Relaxed structures from a DFT study of the etch step (*Si)SiF3 + HF(g) → *SiH + SiF4(g) (HF breaking the last Si-Si back bond; once the site has reacted with 2 HF) on Si0.5Ge0.5(100)-(2×1), with one H on each dimer atom

They can include metastable forms and reference structures, such as a clean host or a free molecule. Learned potentials proposed many of the starting structures, and made any amorphous part.

A slab (F3Ge28H25Si28), relaxed in r2SCAN+rVV10 with the first 32 atoms held:
84
Lattice="11.0667 0 0 0 11.0667 0 0 0 22.5" pbc="T T F"
H 3.598 0.842 6.015
H 9.121 0.841 6.005
H 4.704 1.916 6.021
H 10.257 1.954 6.036
H 0.807 3.582 6.037
H 6.372 3.599 6.016
H 1.93 4.685 6.029
H 7.483 4.721 6.046
H 9.133 6.326 6.044
H 3.584 6.371 6
H 4.724 7.489 6.036
H 10.237 7.505 6.044
H 0.831 9.102 6.049
H 6.342 9.119 6.042
H 1.928 10.234 6.016
H 7.467 10.225 6.018
Ge 2.767 0 6.959
Ge 8.3 0 6.959
Si 0 2.767 6.959
Ge 5.533 2.767 6.959
Ge 2.767 5.533 6.959
Si 8.3 5.533 6.959
Si 0 8.3 6.959
Si 5.533 8.3 6.959
Si 1.383 1.383 8.343
Ge 6.917 1.383 8.343
Si 4.15 4.15 8.343
Ge 9.683 4.15 8.343
Si 1.383 6.917 8.343
Si 6.917 6.917 8.343
Ge 4.15 9.683 8.343
Ge 9.683 9.683 8.343
Si 2.734 2.807 9.673
Si 0.022 5.522 9.723
Ge 5.533 5.537 9.723
Ge 2.762 8.276 9.739
Si 8.265 8.281 9.693
Si 5.547 11.052 9.692
Ge 11.064 0.048 9.757
Ge 8.338 2.747 9.79
Ge 4.125 1.369 10.98
Si 1.393 9.694 11.041
Si 1.382 4.147 11.115
Si 6.92 4.157 11.066
Ge 9.602 6.861 11.069
Ge 6.916 9.683 11.113
Si 9.724 1.408 11.228
Ge 4.18 6.931 11.229
Si 2.757 11.059 12.345
Ge 5.571 2.733 12.357
Ge 11.064 8.309 12.35
Si 8.186 5.482 12.492
Si 0.06 2.793 12.555
Ge 2.738 5.503 12.609
Si 5.548 8.382 12.603
Ge 8.34 11.038 12.594
Si 1.464 1.309 13.805
Si 4.07 9.796 13.831
Ge 6.853 1.384 13.924
Ge 4.178 3.979 13.861
Ge 9.662 4.205 13.889
Ge 1.305 6.998 13.928
Si 6.99 7.003 13.895
Si 9.828 9.647 13.868
H 5.264 4.693 14.687
Si 0.52 10.628 15.047
Si 5.001 0.446 15.121
Ge 3.257 2.152 15.149
Si 10.548 6.06 15.132
Ge 8.894 7.855 15.108
Ge 2.254 8.905 15.122
Ge 8.305 2.761 15.295
F 4.133 6.504 15.732
Si 5.705 6.738 15.823
H 9.233 1.831 16.087
H 7.509 3.599 16.296
H 0.155 11.031 16.437
H 5.348 0.028 16.508
H 10.877 5.69 16.539
F 5.777 8.18 16.495
H 8.496 8.221 16.542
H 2.828 2.546 16.567
H 2.627 8.607 16.578
F 6.249 5.729 16.913

A slab (F4Ge28H26Si28), relaxed in r2SCAN+rVV10 with the first 32 atoms held:
86
Lattice="11.0667 0 0 0 11.0667 0 0 0 25" pbc="T T F"
H 3.598 0.842 6.015
H 9.121 0.841 6.005
H 4.704 1.916 6.021
H 10.257 1.954 6.036
H 0.807 3.582 6.037
H 6.372 3.599 6.016
H 1.93 4.685 6.029
H 7.483 4.721 6.046
H 9.133 6.326 6.044
H 3.584 6.371 6
H 4.724 7.489 6.036
H 10.237 7.505 6.044
H 0.831 9.102 6.049
H 6.342 9.119 6.042
H 1.928 10.234 6.016
H 7.467 10.225 6.018
Ge 2.767 0 6.959
Ge 8.3 0 6.959
Si 0 2.767 6.959
Ge 5.533 2.767 6.959
Ge 2.767 5.533 6.959
Si 8.3 5.533 6.959
Si 0 8.3 6.959
Si 5.533 8.3 6.959
Si 1.383 1.383 8.343
Ge 6.917 1.383 8.343
Si 4.15 4.15 8.343
Ge 9.683 4.15 8.343
Si 1.383 6.917 8.343
Si 6.917 6.917 8.343
Ge 4.15 9.683 8.343
Ge 9.683 9.683 8.343
Si 2.738 2.805 9.672
Si 0.023 5.523 9.72
Ge 5.533 5.537 9.724
Ge 2.762 8.275 9.739
Si 8.263 8.283 9.694
Si 5.547 11.051 9.693
Ge 11.063 0.048 9.758
Ge 8.336 2.747 9.79
Ge 4.128 1.369 10.983
Si 1.395 9.694 11.039
Si 1.387 4.147 11.106
Si 6.916 4.154 11.068
Ge 9.603 6.863 11.066
Ge 6.916 9.685 11.119
Si 9.719 1.407 11.228
Ge 4.181 6.932 11.231
Ge 11.061 8.313 12.349
Si 2.759 11.057 12.343
Ge 5.568 2.734 12.37
Si 0.068 2.79 12.538
Si 8.19 5.478 12.486
Ge 2.735 5.503 12.607
Si 5.545 8.385 12.608
Ge 8.331 11.046 12.605
Si 1.464 1.309 13.793
Si 4.075 9.809 13.839
Ge 6.847 1.394 13.949
Ge 4.161 3.973 13.87
Ge 9.681 4.205 13.87
Ge 1.307 7.005 13.924
Si 6.999 7.002 13.89
Si 9.824 9.648 13.869
H 5.254 4.699 14.683
Si 0.518 10.633 15.041
Si 4.991 0.459 15.147
Si 10.556 6.056 15.124
Ge 8.9 7.85 15.11
Ge 2.253 8.913 15.12
Ge 3.235 2.152 15.165
Ge 8.363 2.743 15.284
F 4.113 6.511 15.715
Si 5.688 6.714 15.796
H 9.314 1.787 16.017
H 7.663 3.591 16.34
H 0.155 11.04 16.43
H 5.334 0.024 16.528
H 10.881 5.679 16.53
F 5.799 8.115 16.54
H 8.5 8.211 16.545
H 2.752 2.541 16.562
H 2.62 8.611 16.576
F 6.186 5.654 16.894
H 5.644 3.998 17.267
F 5.313 3.132 17.355

A slab (F4Ge28H26Si28), relaxed in r2SCAN+rVV10 with the first 32 atoms held:
86
Lattice="11.0667 0 0 0 11.0667 0 0 0 25" pbc="T T F"
H 3.598 0.842 6.015
H 9.121 0.841 6.005
H 4.704 1.916 6.021
H 10.257 1.954 6.036
H 0.807 3.582 6.037
H 6.372 3.599 6.016
H 1.93 4.685 6.029
H 7.483 4.721 6.046
H 9.133 6.326 6.044
H 3.584 6.371 6
H 4.724 7.489 6.036
H 10.237 7.505 6.044
H 0.831 9.102 6.049
H 6.342 9.119 6.042
H 1.928 10.234 6.016
H 7.467 10.225 6.018
Ge 2.767 0 6.959
Ge 8.3 0 6.959
Si 0 2.767 6.959
Ge 5.533 2.767 6.959
Ge 2.767 5.533 6.959
Si 8.3 5.533 6.959
Si 0 8.3 6.959
Si 5.533 8.3 6.959
Si 1.383 1.383 8.343
Ge 6.917 1.383 8.343
Si 4.15 4.15 8.343
Ge 9.683 4.15 8.343
Si 1.383 6.917 8.343
Si 6.917 6.917 8.343
Ge 4.15 9.683 8.343
Ge 9.683 9.683 8.343
Si 2.734 2.807 9.674
Si 0.022 5.523 9.723
Ge 5.532 5.538 9.723
Ge 2.761 8.276 9.738
Si 8.265 8.281 9.694
Si 5.547 11.052 9.692
Ge 11.064 0.047 9.757
Ge 8.338 2.746 9.789
Ge 4.125 1.369 10.98
Si 1.394 9.694 11.041
Si 1.382 4.148 11.116
Si 6.918 4.155 11.063
Ge 9.605 6.864 11.072
Ge 6.917 9.683 11.114
Si 9.724 1.407 11.227
Ge 4.177 6.931 11.228
Si 2.758 11.058 12.344
Ge 5.571 2.733 12.358
Ge 0.002 8.31 12.357
Si 8.186 5.479 12.488
Si 0.061 2.79 12.551
Ge 2.735 5.506 12.613
Si 5.541 8.385 12.6
Ge 8.34 11.039 12.595
Si 1.462 1.305 13.801
Si 4.063 9.794 13.834
Ge 6.852 1.384 13.925
Ge 4.176 3.979 13.862
Ge 9.663 4.2 13.884
Ge 1.311 7.005 13.943
Si 6.974 6.992 13.886
Si 9.836 9.657 13.872
H 5.259 4.693 14.69
Si 4.999 0.445 15.119
Ge 3.254 2.151 15.146
Si 10.553 6.048 15.131
Ge 8.894 7.84 15.068
Ge 2.256 8.911 15.145
Si 0.525 10.635 15.064
Ge 8.304 2.763 15.295
F 4.135 6.504 15.743
Si 5.706 6.732 15.826
H 9.23 1.835 16.093
H 7.507 3.606 16.29
H 0.154 0.004 16.438
H 5.346 0.03 16.506
H 10.85 5.678 16.543
F 5.794 8.173 16.498
H 8.486 8.203 16.519
H 2.824 2.546 16.564
H 2.648 8.616 16.592
F 6.26 5.723 16.91
H 10.038 8.384 17.459
F 10.952 8.461 17.613

A slab (F4Ge28H26Si28), relaxed in r2SCAN+rVV10 with the first 32 atoms held:
86
Lattice="11.0667 0 0 0 11.0667 0 0 0 25" pbc="T T F"
H 3.598 0.842 6.015
H 9.121 0.841 6.005
H 4.704 1.916 6.021
H 10.257 1.954 6.036
H 0.807 3.582 6.037
H 6.372 3.599 6.016
H 1.93 4.685 6.029
H 7.483 4.721 6.046
H 9.133 6.326 6.044
H 3.584 6.371 6
H 4.724 7.489 6.036
H 10.237 7.505 6.044
H 0.831 9.102 6.049
H 6.342 9.119 6.042
H 1.928 10.234 6.016
H 7.467 10.225 6.018
Ge 2.767 0 6.959
Ge 8.3 0 6.959
Si 0 2.767 6.959
Ge 5.533 2.767 6.959
Ge 2.767 5.533 6.959
Si 8.3 5.533 6.959
Si 0 8.3 6.959
Si 5.533 8.3 6.959
Si 1.383 1.383 8.343
Ge 6.917 1.383 8.343
Si 4.15 4.15 8.343
Ge 9.683 4.15 8.343
Si 1.383 6.917 8.343
Si 6.917 6.917 8.343
Ge 4.15 9.683 8.343
Ge 9.683 9.683 8.343
Si 2.732 2.807 9.673
Si 0.022 5.522 9.723
Ge 5.535 5.536 9.724
Ge 2.762 8.276 9.74
Si 8.264 8.28 9.692
Si 5.546 11.052 9.692
Ge 11.063 0.049 9.756
Ge 8.338 2.747 9.79
Ge 4.124 1.37 10.979
Si 1.393 9.695 11.038
Si 1.379 4.146 11.116
Si 6.922 4.156 11.068
Ge 9.602 6.862 11.068
Ge 6.916 9.682 11.111
Si 9.724 1.408 11.23
Ge 4.182 6.929 11.229
Ge 11.062 8.312 12.346
Si 2.756 11.06 12.343
Ge 5.572 2.731 12.357
Si 8.193 5.478 12.495
Si 0.057 2.794 12.561
Ge 2.736 5.504 12.606
Si 5.548 8.382 12.604
Ge 8.341 11.033 12.591
Si 1.464 1.308 13.804
Si 4.066 9.796 13.831
Ge 6.854 1.376 13.918
Ge 4.176 3.978 13.859
Ge 9.665 4.207 13.907
Ge 1.299 7 13.918
Si 7.003 7.007 13.893
Si 9.825 9.643 13.869
H 5.258 4.7 14.686
Si 0.515 10.63 15.046
Si 5.002 0.444 15.118
Ge 3.257 2.15 15.15
Si 10.564 6.058 15.149
Ge 8.904 7.851 15.124
Ge 2.245 8.905 15.117
Ge 8.273 2.778 15.295
F 4.103 6.518 15.692
Si 5.671 6.755 15.788
H 9.163 1.885 16.168
H 7.4 3.623 16.22
H 0.149 11.034 16.435
H 5.351 0.027 16.504
H 10.949 5.7 16.538
F 5.751 8.186 16.478
H 8.492 8.233 16.549
H 2.831 2.544 16.569
H 2.618 8.606 16.573
F 6.164 5.749 16.936
H 7.745 5.486 17.67
F 8.652 5.422 17.865

A slab (F4Ge28H26Si28), relaxed in r2SCAN+rVV10 with the first 32 atoms held:
86
Lattice="11.0667 0 0 0 11.0667 0 0 0 25" pbc="T T F"
H 3.598 0.842 6.015
H 9.121 0.841 6.005
H 4.704 1.916 6.021
H 10.257 1.954 6.036
H 0.807 3.582 6.037
H 6.372 3.599 6.016
H 1.93 4.685 6.029
H 7.483 4.721 6.046
H 9.133 6.326 6.044
H 3.584 6.371 6
H 4.724 7.489 6.036
H 10.237 7.505 6.044
H 0.831 9.102 6.049
H 6.342 9.119 6.042
H 1.928 10.234 6.016
H 7.467 10.225 6.018
Ge 2.767 0 6.959
Ge 8.3 0 6.959
Si 0 2.767 6.959
Ge 5.533 2.767 6.959
Ge 2.767 5.533 6.959
Si 8.3 5.533 6.959
Si 0 8.3 6.959
Si 5.533 8.3 6.959
Si 1.383 1.383 8.343
Ge 6.917 1.383 8.343
Si 4.15 4.15 8.343
Ge 9.683 4.15 8.343
Si 1.383 6.917 8.343
Si 6.917 6.917 8.343
Ge 4.15 9.683 8.343
Ge 9.683 9.683 8.343
Si 2.734 2.807 9.675
Si 0.024 5.521 9.723
Ge 5.532 5.536 9.723
Ge 2.762 8.274 9.738
Si 8.265 8.28 9.692
Si 5.545 11.054 9.692
Ge 11.064 0.048 9.757
Ge 8.337 2.748 9.79
Ge 4.126 1.373 10.984
Si 1.395 9.693 11.039
Si 1.381 4.145 11.118
Si 6.918 4.156 11.066
Ge 9.605 6.862 11.068
Ge 6.915 9.684 11.109
Si 9.726 1.411 11.227
Ge 4.174 6.924 11.229
Ge 0.001 8.309 12.35
Si 2.756 11.06 12.344
Ge 5.571 2.737 12.366
Si 8.193 5.476 12.488
Si 0.061 2.793 12.56
Ge 2.732 5.498 12.619
Si 5.54 8.381 12.593
Ge 8.34 11.042 12.586
Si 1.47 1.31 13.809
Si 4.068 9.792 13.826
Ge 6.855 1.38 13.923
Ge 4.171 3.97 13.878
Ge 9.662 4.204 13.897
Ge 1.292 6.992 13.939
Si 7.003 7.016 13.87
Si 9.831 9.656 13.857
H 5.24 4.708 14.707
Si 0.517 10.633 15.046
Si 5.007 0.434 15.115
Si 10.532 6.063 15.145
Ge 8.899 7.867 15.09
Ge 2.248 8.908 15.118
Ge 3.263 2.134 15.164
Ge 8.307 2.753 15.298
F 4.191 6.545 15.796
Si 5.787 6.774 15.834
H 9.237 1.819 16.083
H 7.511 3.585 16.304
H 0.15 11.028 16.437
H 5.359 0.012 16.499
H 2.956 5.607 16.518
F 5.838 8.214 16.503
H 8.491 8.236 16.521
H 2.842 2.489 16.589
H 10.801 5.716 16.564
H 2.627 8.614 16.575
F 2.243 5.054 16.747
F 6.319 5.76 16.922

A slab (Ge28H26Si27), relaxed in r2SCAN+rVV10 with the first 32 atoms held:
81
Lattice="11.0667 0 0 0 11.0667 0 0 0 25" pbc="T T F"
H 3.598 0.842 6.015
H 9.121 0.841 6.005
H 4.704 1.916 6.021
H 10.257 1.954 6.036
H 0.807 3.582 6.037
H 6.372 3.599 6.016
H 1.93 4.685 6.029
H 7.483 4.721 6.046
H 9.133 6.326 6.044
H 3.584 6.371 6
H 4.724 7.489 6.036
H 10.237 7.505 6.044
H 0.831 9.102 6.049
H 6.342 9.119 6.042
H 1.928 10.234 6.016
H 7.467 10.225 6.018
Ge 2.767 0 6.959
Ge 8.3 0 6.959
Si 0 2.767 6.959
Ge 5.533 2.767 6.959
Ge 2.767 5.533 6.959
Si 8.3 5.533 6.959
Si 0 8.3 6.959
Si 5.533 8.3 6.959
Si 1.383 1.383 8.343
Ge 6.917 1.383 8.343
Si 4.15 4.15 8.343
Ge 9.683 4.15 8.343
Si 1.383 6.917 8.343
Si 6.917 6.917 8.343
Ge 4.15 9.683 8.343
Ge 9.683 9.683 8.343
Si 2.74 2.801 9.677
Si 0.037 5.516 9.7
Ge 5.532 5.535 9.722
Ge 2.759 8.271 9.739
Si 8.264 8.289 9.688
Si 5.543 11.065 9.714
Ge 11.062 0.048 9.757
Ge 8.329 2.742 9.791
Ge 4.148 1.415 11.027
Ge 9.649 6.879 11.016
Si 1.401 9.701 11.039
Si 1.364 4.126 11.101
Si 6.932 4.171 11.068
Ge 6.906 9.67 11.129
Si 9.712 1.398 11.229
Ge 4.165 6.914 11.229
Ge 11.057 8.327 12.348
Si 2.771 11.057 12.342
Ge 5.573 2.819 12.44
Si 8.255 5.517 12.41
Si 0.052 2.77 12.556
Ge 2.698 5.48 12.59
Si 5.546 8.338 12.609
Ge 8.329 11.037 12.609
Si 1.436 1.26 13.8
Si 7.032 6.947 13.828
Si 4.079 9.776 13.82
Ge 6.848 1.397 13.946
Ge 4.093 4.016 13.947
Ge 9.664 4.217 13.86
Ge 1.284 6.986 13.908
Si 9.793 9.616 13.891
H 6.239 6.123 14.778
H 4.882 4.86 14.95
Si 4.984 0.441 15.113
Ge 3.204 2.114 15.147
Si 10.534 6.057 15.133
Ge 8.84 7.818 15.119
Ge 2.268 8.87 15.105
Si 0.507 10.58 15.056
Ge 8.252 2.848 15.291
H 9.137 2.01 16.224
H 7.391 3.764 16.171
H 0.168 10.995 16.449
H 5.325 0.014 16.502
H 10.884 5.671 16.531
H 8.406 8.193 16.542
H 2.667 8.529 16.55
H 2.779 2.47 16.578
